Relaxed surfaces of NbGa2 (I41/amd)

Miller indices refer to the conventional cell with roughly a = 3.9 Å, c = 25.2 Å. A slab's termination, or an adsorbate's site, needn't be the most stable one. Unless it was free, the lattice is the bulk crystal's, which may come from another functional.

A (001) slab (8 Ga and 4 Nb atoms), relaxed in RPBE:
12
Lattice="3.9124 0 0 0 3.9124 0 0 0 26.1797" pbc="T T F"
Ga 0 0.978 7.368
Nb 1.956 2.934 7.91
Ga 1.956 0.978 9.765
Ga 0 2.934 9.771
Nb 1.956 2.934 11.697
Ga 0 0.978 12.2
Ga 0 2.934 13.98
Nb 1.956 0.978 14.482
Ga 0 0.978 16.408
Ga 1.956 2.934 16.415
Nb 1.956 0.978 18.27
Ga 0 2.934 18.812

A (001) slab with H added as an adsorbate (32 Ga, 1 H and 16 Nb atoms), relaxed in RPBE with the first 24 atoms held:
49
Lattice="7.8249 0 0 0 7.8249 0 0 0 26.1797" pbc="T T F"
Ga 0 0.978 6.118
Ga 3.912 0.978 6.118
Ga 0 4.891 6.118
Ga 3.912 4.891 6.118
Nb 1.956 2.934 6.66
Nb 5.869 2.934 6.66
Nb 1.956 6.847 6.66
Nb 5.869 6.847 6.66
Ga 1.956 0.978 8.515
Ga 5.869 0.978 8.515
Ga 0 2.934 8.521
Ga 3.912 2.934 8.521
Ga 1.956 4.891 8.515
Ga 5.869 4.891 8.515
Ga 0 6.847 8.521
Ga 3.912 6.847 8.521
Nb 1.956 2.934 10.447
Nb 5.869 2.934 10.447
Nb 1.956 6.847 10.447
Nb 5.869 6.847 10.447
Ga 0 0.978 10.95
Ga 3.912 0.978 10.95
Ga 0 4.891 10.95
Ga 3.912 4.891 10.95
Ga 3.913 2.935 12.737
Ga 7.824 2.935 12.737
Ga 3.913 6.846 12.737
Ga 7.824 6.846 12.737
Nb 1.956 0.978 13.208
Nb 5.869 0.978 13.229
Nb 1.956 4.891 13.233
Nb 5.869 4.891 13.235
Ga 0.015 0.978 15.163
Ga 3.897 0.978 15.163
Ga 1.956 2.918 15.164
Ga 5.869 2.93 15.164
Ga 0.003 4.891 15.161
Ga 3.91 4.891 15.161
Ga 1.956 6.863 15.164
Ga 5.869 6.851 15.164
Nb 5.869 0.978 17.008
Nb 1.956 4.891 17.008
Nb 5.869 4.891 17.013
Nb 1.956 0.978 17.097
Ga 0.002 2.934 17.573
Ga 3.91 2.934 17.573
Ga 0.002 6.847 17.573
Ga 3.91 6.847 17.573
H 1.956 0.978 18.897
